Relaxed surfaces of K2TeTiO6 (Fm-3m)

Miller indices refer to the conventional cell with roughly a = 7.9 Å. A slab's termination, or an adsorbate's site, needn't be the most stable one. Unless it was free, the lattice is the bulk crystal's, which may come from another functional.

A (311) slab (20 K, 60 O, 10 Te and 10 Ti atoms), relaxed in r2SCAN with the first 38 atoms held:
100
Lattice="5.5246 0 0 0 18.323 0 0 0 27.3385" pbc="T T F"
O 0 4.174 11.881
K 2.762 4.164 11.902
O 1.365 8.76 11.909
O 4.16 8.76 11.909
K 0 13.326 11.902
O 2.762 13.336 11.881
O 1.398 17.921 11.909
O 4.127 17.921 11.909
Te 2.762 0.833 12.491
Te 0 9.994 12.491
O 1.398 2.067 13.073
O 4.127 2.067 13.073
K 0 6.663 13.08
O 2.762 6.653 13.101
O 1.365 11.229 13.073
O 4.16 11.229 13.073
O 0 15.815 13.101
K 2.762 15.824 13.08
Ti 0 3.331 13.669
Ti 2.762 12.493 13.669
O 2.762 0.01 14.237
O 0 9.171 14.237
K 0 0 14.258
O 1.398 4.596 14.265
O 4.127 4.596 14.265
K 2.762 9.162 14.258
O 1.365 13.757 14.265
O 4.16 13.757 14.265
Te 2.762 5.83 14.847
Te 0 14.992 14.847
K 2.762 2.499 15.436
O 1.398 7.065 15.429
O 4.127 7.065 15.429
K 0 11.66 15.436
O 1.365 16.226 15.429
O 4.16 16.226 15.429
O 0 2.489 15.457
O 2.762 11.65 15.457
Te 0 0.52 7.518
O 0.739 10.753 7.852
O 4.785 10.753 7.852
O 1.468 1.512 8.065
O 4.057 1.512 8.065
K 2.762 6.037 8.133
K 0 15.032 8.123
O 0 5.763 8.391
O 2.762 15.083 8.453
O 0 17.607 8.899
K 0 8.382 9.146
Ti 2.762 2.599 9.172
Ti 0 11.807 9.197
K 2.762 17.503 9.399
O 1.399 3.732 9.549
O 4.126 3.732 9.549
O 1.405 12.989 9.536
O 4.119 12.989 9.536
O 2.762 8.241 9.57
Te 0 5.068 10.097
Te 2.762 14.239 10.09
K 2.762 10.697 10.487
O 2.762 1.578 10.686
K 0 1.662 10.727
O 1.378 6.185 10.724
O 4.147 6.185 10.724
O 0 10.804 10.722
O 1.357 15.458 10.731
O 4.168 15.458 10.731
Ti 2.762 7.524 11.124
Ti 0 16.59 11.467
Ti 0 8.396 15.871
Ti 2.762 17.462 16.215
O 1.378 0.478 16.615
O 4.147 0.478 16.615
K 0 5.001 16.612
O 1.357 9.528 16.608
O 4.168 9.528 16.608
O 0 14.182 16.616
O 2.762 5.085 16.653
K 2.762 14.288 16.851
Te 0 1.595 17.242
Te 2.762 10.747 17.248
O 1.399 2.931 17.789
O 4.126 2.931 17.789
O 1.405 11.997 17.803
O 4.119 11.997 17.803
O 2.762 16.745 17.768
K 2.762 7.483 17.939
Ti 0 13.179 18.142
Ti 2.762 4.064 18.166
K 0 16.604 18.193
O 0 7.379 18.44
O 0 0.9 18.948
O 2.762 9.903 18.885
K 2.762 0.625 19.206
K 0 9.954 19.215
O 1.468 5.151 19.274
O 4.057 5.151 19.274
O 0.739 14.233 19.487
O 4.785 14.233 19.487
Te 0 6.143 19.82

A (311) slab (10 K, 30 O, 5 Te and 5 Ti atoms), relaxed in r2SCAN with the first 20 atoms held:
50
Lattice="5.5246 0 0 -2.7623 9.1615 0 0 0 26.7566" pbc="T T F"
O 1.365 3.763 11.328
O 4.16 3.763 11.328
K 0 8.329 11.321
O 2.762 8.339 11.3
Te 0 4.997 11.909
K 0 1.666 12.498
O 2.762 1.656 12.519
O -1.365 6.232 12.491
O 1.365 6.232 12.491
Ti 2.762 7.496 13.087
O 0 4.174 13.655
K 2.762 4.164 13.676
O -1.365 8.76 13.683
O 1.365 8.76 13.683
Te 2.762 0.833 14.265
O 1.398 2.067 14.847
O 4.127 2.067 14.847
K 0 6.663 14.854
O 2.762 6.653 14.875
Ti 0 3.331 15.443
O -0.735 5.756 7.275
O 0.735 5.756 7.275
K 2.762 1.039 7.39
O 0 0.924 7.795
K 0 3.442 8.521
Ti 0 6.839 8.613
O 2.762 3.236 8.938
O -1.422 7.973 8.931
O 1.422 7.973 8.931
Te 0 0.115 9.443
K 2.762 5.72 9.862
O 1.371 1.202 10.177
O 4.154 1.202 10.177
O 0 5.819 10.159
Ti 2.762 2.524 10.479
K 2.762 9.148 15.957
O 2.762 0.093 16.118
O -1.356 4.543 16.126
O 1.356 4.543 16.126
Te 2.762 5.783 16.644
O -1.357 7.082 17.233
O 1.357 7.082 17.233
K 2.762 2.538 17.317
Ti 0 8.256 17.59
O 0 2.372 17.653
O 2.762 5.053 18.348
K 0 4.985 18.552
O 1.462 0.188 18.71
O 4.063 0.188 18.71
Te 0 1.237 19.133

A (211) slab (14 K, 42 O, 7 Te and 7 Ti atoms), relaxed in r2SCAN with the first 26 atoms held:
70
Lattice="5.5246 0 0 0 13.5325 0 0 0 26.7427" pbc="T T F"
Te 2.762 0 11.777
O 0 3.397 11.758
K 2.762 3.383 11.777
Ti 2.762 6.766 11.777
O 0 10.136 11.795
K 2.762 10.149 11.777
O 1.398 1.114 12.564
O 4.127 1.114 12.564
O 1.365 7.907 12.583
O 4.16 7.907 12.583
Ti 0 2.255 13.371
K 0 5.639 13.371
O 2.762 5.625 13.39
Te 0 9.022 13.371
K 0 12.405 13.371
O 2.762 12.418 13.352
O 1.398 3.397 14.178
O 4.127 3.397 14.178
O 1.365 10.136 14.159
O 4.16 10.136 14.159
O 0 7.907 14.947
O 0 1.114 14.985
K 2.762 1.128 14.966
Te 2.762 4.511 14.966
K 2.762 7.894 14.966
Ti 2.762 11.277 14.966
O 2.766 8.354 7.082
O 2.764 1.742 7.373
K 2.766 12.716 7.927
K 2.767 5.691 7.977
O 0.001 5.765 8.695
Te 2.758 9.165 8.673
O 0.001 12.556 8.682
Ti 2.763 2.428 8.891
O 1.319 10.197 9.039
O 4.186 10.211 9.045
O 1.318 3.473 9.351
O 4.208 3.473 9.351
O 2.761 7.871 9.976
Ti 5.523 11.574 10.043
K 0.001 1.202 10.1
Te 0.001 4.636 10.145
O 2.763 1.045 10.16
K 5.522 7.942 10.168
O 1.397 5.663 11.014
O 4.129 5.663 11.014
O 1.43 12.423 10.991
O 4.098 12.425 10.994
O 1.426 5.618 15.749
O 1.396 12.38 15.728
O 4.128 12.38 15.729
O 4.095 5.621 15.752
K 5.524 3.309 16.643
O 2.762 3.466 16.583
K 0.003 10.102 16.575
Te 5.524 13.408 16.598
Ti 0.001 6.469 16.699
O 2.763 10.172 16.767
O 1.317 1.038 17.391
O 4.207 1.038 17.391
O 1.339 7.832 17.697
O 4.206 7.846 17.704
Ti 2.762 2.083 17.851
O -0.001 12.279 18.048
O -0.001 5.488 18.06
Te 2.766 8.878 18.07
K 2.758 5.327 18.816
K 2.757 12.352 18.766
O 2.761 2.769 19.37
O 2.759 9.69 19.661

A (100) slab (6 K, 18 O, 3 Te and 3 Ti atoms), relaxed in r2SCAN:
30
Lattice="5.5246 0 0 0 5.5246 0 0 0 27.2795" pbc="T T F"
K 2.762 0 7.59
O 2.762 2.762 7.762
Te 2.762 2.762 9.59
O 1.374 1.342 9.675
O 4.151 1.342 9.675
O 1.374 4.183 9.675
O 4.151 4.183 9.675
Ti 0 0 9.91
K 2.762 0 11.642
K 0 2.762 11.612
O 2.762 2.762 11.606
O 0 0 11.739
Te 0 0 13.64
O 1.358 1.36 13.64
O 4.167 1.36 13.64
Ti 2.762 2.762 13.64
O 1.358 4.165 13.64
O 4.167 4.165 13.64
O 0 0 15.54
K 2.762 0 15.638
K 0 2.762 15.667
O 2.762 2.762 15.674
Ti 0 0 17.37
O 1.374 1.342 17.604
O 4.151 1.342 17.604
O 1.374 4.183 17.604
O 4.151 4.183 17.604
Te 2.762 2.762 17.69
O 2.762 2.762 19.517
K 2.762 0 19.689

A (210) slab (12 K, 36 O, 6 Te and 6 Ti atoms), relaxed in r2SCAN with the first 24 atoms held:
60
Lattice="7.813 0 0 -3.9065 8.7352 0 0 0 26.0422" pbc="T T F"
K 1.953 0.874 11.274
K 5.86 0.874 11.274
O 3.906 5.22 11.264
O 0 5.262 11.284
O 3.906 2.631 12.127
O -1.93 6.988 12.148
Te 0 6.988 12.148
O 1.93 6.988 12.148
Ti 3.906 6.988 12.148
O 0 2.61 12.168
O 0 0.021 13.031
K -1.953 4.368 13.021
K 1.953 4.368 13.021
O 0 8.714 13.011
Te 0 1.747 13.895
O 1.93 1.747 13.895
Ti 3.906 1.747 13.895
O 5.883 1.747 13.895
O 0 6.125 13.874
O 3.906 6.104 13.915
O 0 3.473 14.758
O 3.906 3.515 14.779
K -1.953 7.862 14.768
K 1.953 7.862 14.768
O 3.835 7.382 7.225
K 5.84 2.872 7.541
O 1.638 8.675 8.243
O -1.845 8.597 8.365
Te -3.783 8.619 8.513
O 3.968 4.261 8.677
O -0.086 4.351 8.71
K 1.993 5.871 8.657
O -0.051 1.661 8.838
Ti 3.901 0.111 8.904
K -1.991 5.997 9.297
O 3.894 1.723 9.576
O 3.892 7.854 10.202
Ti 0.027 3.685 10.275
O 1.981 3.438 10.404
O 5.829 3.391 10.419
Te 3.901 3.541 10.37
O -0.004 7.779 10.381
O -1.981 5.298 15.638
O 1.984 5.344 15.624
O 0.004 0.956 15.661
Te 3.912 5.194 15.673
O 3.921 0.882 15.84
Ti -0.027 5.05 15.768
O 3.919 7.013 16.467
K 1.991 2.738 16.745
Ti 3.912 8.624 17.139
O 0.051 7.074 17.205
O 0.086 4.384 17.332
K 5.82 2.864 17.385
O 3.845 4.474 17.365
Te 3.783 0.116 17.529
O 1.845 0.138 17.677
O 6.175 0.06 17.799
K 1.973 5.864 18.501
O 3.978 1.353 18.817

A (100) slab (12 K, 36 O, 6 Te and 6 Ti atoms), relaxed in r2SCAN:
60
Lattice="5.5246 0 0 0 11.0492 0 0 0 27.3259" pbc="T T F"
K 2.762 0.022 7.499
K 0 2.838 7.494
O 0 0.151 7.683
O 2.762 2.752 7.725
Ti 0 0.048 9.36
O 1.458 9.567 9.501
O 4.066 9.567 9.501
Te 2.762 2.778 9.568
O 1.34 4.179 9.632
O 4.184 4.179 9.632
O 1.413 6.908 9.579
O 4.112 6.908 9.579
O 1.401 1.4 9.696
O 4.124 1.4 9.696
Te 2.762 8.241 9.84
Ti 0 5.501 9.888
K 0 2.684 11.609
O 2.762 2.841 11.561
K 2.762 11.033 11.591
K 2.762 5.526 11.694
O 0 5.589 11.685
K 0 8.348 11.67
O 2.762 8.25 11.692
O 0 10.969 11.812
Ti 2.762 2.698 13.489
O 1.403 1.407 13.596
O 4.122 1.407 13.596
O 1.345 4.183 13.622
O 4.18 4.183 13.622
Te 0 0 13.663
Te 0 5.525 13.663
O 1.345 6.866 13.704
O 4.18 6.866 13.704
O 1.403 9.642 13.73
O 4.122 9.642 13.73
Ti 2.762 8.351 13.837
O 0 0.08 15.514
O 2.762 2.799 15.634
O 0 5.46 15.641
K 2.762 5.523 15.632
K 2.762 0.016 15.735
K 0 2.702 15.656
K 0 8.366 15.717
O 2.762 8.208 15.765
Ti 0 5.549 17.438
Te 2.762 2.808 17.486
O 1.401 9.649 17.63
O 4.124 9.649 17.63
O 1.413 4.141 17.747
O 4.112 4.141 17.747
O 1.34 6.87 17.694
O 4.184 6.87 17.694
O 1.458 1.482 17.825
O 4.066 1.482 17.825
Te 2.762 8.271 17.758
Ti 0 11.002 17.965
O 2.762 8.297 19.6
O 0 10.898 19.643
K 0 8.211 19.832
K 2.762 11.027 19.827
